Relaxed structures: Pm-3m LaSn3(100) on Fm-3m TaN(100)

2 cells of LaSn3(100) on 5 of TaN(100), with [01-1] along [01-3]; the film is strained by +2.6% and +2.6% in the plane and −2.5% along its normal. The learned potential PET-MAD placed the film on the substrate, for up to three pairs of terminations. DFT then relaxed up to 6 Å on each side of the interface, with the rest of the substrate held and the rest of the film rigid, and the same atoms of each slab alone.

The interface (6 La, 30 N, 18 Sn and 30 Ta atoms), relaxed in r2SCAN+rVV10:
84
Lattice="3.1032 6.2063 0 -6.2063 3.1032 0 0 0 40.32" pbc="T T F"
N -3.381 3.003 7.347
N -0.277 3.003 7.347
N -3.381 6.106 7.347
N -0.277 6.106 7.347
N 2.826 6.106 7.347
Ta -1.831 1.448 7.708
Ta -4.934 4.551 7.708
Ta -1.831 4.551 7.708
Ta 1.272 4.551 7.708
Ta -1.831 7.654 7.708
Ta -3.341 3.025 9.633
Ta -0.238 3.025 9.633
Ta -3.341 6.128 9.633
Ta -0.238 6.128 9.633
Ta 2.865 6.128 9.633
N -1.789 1.476 9.885
N -4.892 4.58 9.885
N -1.789 4.58 9.885
N 1.314 4.58 9.885
N -1.789 7.683 9.885
N -3.404 3.011 11.888
N -0.301 3.011 11.888
N -3.404 6.114 11.888
N -0.301 6.114 11.888
N 2.802 6.114 11.888
Ta -1.844 1.462 12.099
Ta -4.947 4.565 12.099
Ta -1.844 4.565 12.099
Ta 1.259 4.565 12.099
Ta -1.844 7.668 12.099
Ta -6.156 3.175 14.088
Ta -3.054 3.172 14.089
Ta 0.043 3.169 14.091
Ta -3.057 6.273 14.089
Ta 0.053 6.275 14.087
N -1.526 1.614 14.411
N -4.631 4.717 14.412
N -1.524 4.719 14.409
N 1.577 4.717 14.402
N -1.527 7.82 14.402
N -3.158 3.119 16.329
N -3.176 6.218 16.313
N -0.061 6.214 16.321
N 3.038 6.218 16.322
N -0.067 3.116 16.37
Ta -1.66 1.537 16.63
Ta -4.727 4.618 16.638
Ta -1.646 4.692 16.638
Ta 1.501 4.662 16.633
Ta -1.639 7.743 16.631
Ta -0.022 3.118 18.582
Ta -0.026 0.072 18.709
Ta -3.084 3.108 18.719
Ta -3.18 6.221 18.715
Ta -0.049 6.16 18.707
N -1.579 7.781 18.846
N -1.579 1.563 18.873
N -4.675 4.678 18.89
N -1.583 4.658 18.892
N 1.525 4.679 18.88
Sn -2.733 2.78 21.616
Sn -5.893 3.499 21.615
Sn -0.339 5.839 21.619
Sn -3.472 6.575 21.611
La -0.013 3.12 23.912
Sn -3.117 4.678 24.056
Sn 1.534 6.227 24.073
La -1.563 7.782 24.14
Sn -2.34 2.349 26.351
Sn -5.443 3.901 26.351
Sn -0.789 5.452 26.351
Sn -3.892 7.004 26.351
La -0.013 3.125 28.681
Sn -3.116 4.677 28.681
Sn 1.539 6.228 28.681
La -1.565 7.78 28.681
Sn -2.34 2.356 30.981
Sn -5.45 3.901 30.978
Sn -0.795 5.453 30.978
Sn -3.891 7.011 30.981
La -0.014 3.128 33.156
Sn -3.115 4.676 33.168
Sn 1.539 6.227 33.168
La -1.566 7.782 33.156

The strained slab of Pm-3m LaSn3(100) alone (6 La and 18 Sn atoms), relaxed in r2SCAN+rVV10:
24
Lattice="3.1032 6.2063 0 -6.2063 3.1032 0 0 0 25.6" pbc="T T F"
Sn -2.379 1.95 6.933
Sn -0.662 5.391 6.937
Sn -5.769 3.699 6.973
Sn -4.089 7.054 6.97
Sn -3.359 4.597 9.12
Sn 1.385 6.099 9.165
La -0.259 3.04 9.474
La -1.722 7.657 9.475
Sn -2.526 2.237 11.768
Sn -5.629 3.788 11.768
Sn -0.974 5.34 11.768
Sn -4.077 6.892 11.768
La -0.198 3.013 14.098
Sn -3.301 4.564 14.098
Sn 1.353 6.116 14.098
La -1.75 7.667 14.098
Sn -2.525 2.244 16.398
Sn -5.635 3.789 16.395
Sn -0.981 5.34 16.395
Sn -4.077 6.899 16.398
La -0.2 3.015 18.573
Sn -3.3 4.564 18.585
Sn 1.354 6.115 18.585
La -1.751 7.67 18.573

The strained slab of Pm-3m LaSn3(100) alone (6 La and 18 Sn atoms), relaxed in r2SCAN+rVV10:
24
Lattice="3.1032 6.2063 0 -6.2063 3.1032 0 0 0 25.6" pbc="T T F"
Sn -3.86 3.597 6.844
Sn 0.795 5.149 6.844
La -0.757 2.046 6.968
La -2.309 6.701 6.968
Sn -1.533 4.375 9.099
Sn -4.636 5.928 9.099
Sn 0.019 7.479 9.099
Sn -3.084 9.03 9.099
La -0.756 2.046 11.503
Sn -3.859 3.597 11.503
Sn 0.795 5.149 11.503
La -2.308 6.7 11.503
Sn -1.532 4.373 13.833
Sn -4.635 5.925 13.833
Sn 0.02 7.476 13.833
Sn -3.083 9.028 13.833
La -0.756 2.046 16.043
La -2.308 6.7 16.043
Sn -3.854 3.597 16.489
Sn 0.801 5.149 16.489
Sn -1.54 4.376 18.564
Sn -4.624 5.905 18.566
Sn 0.03 7.457 18.566
Sn -3.091 9.031 18.564
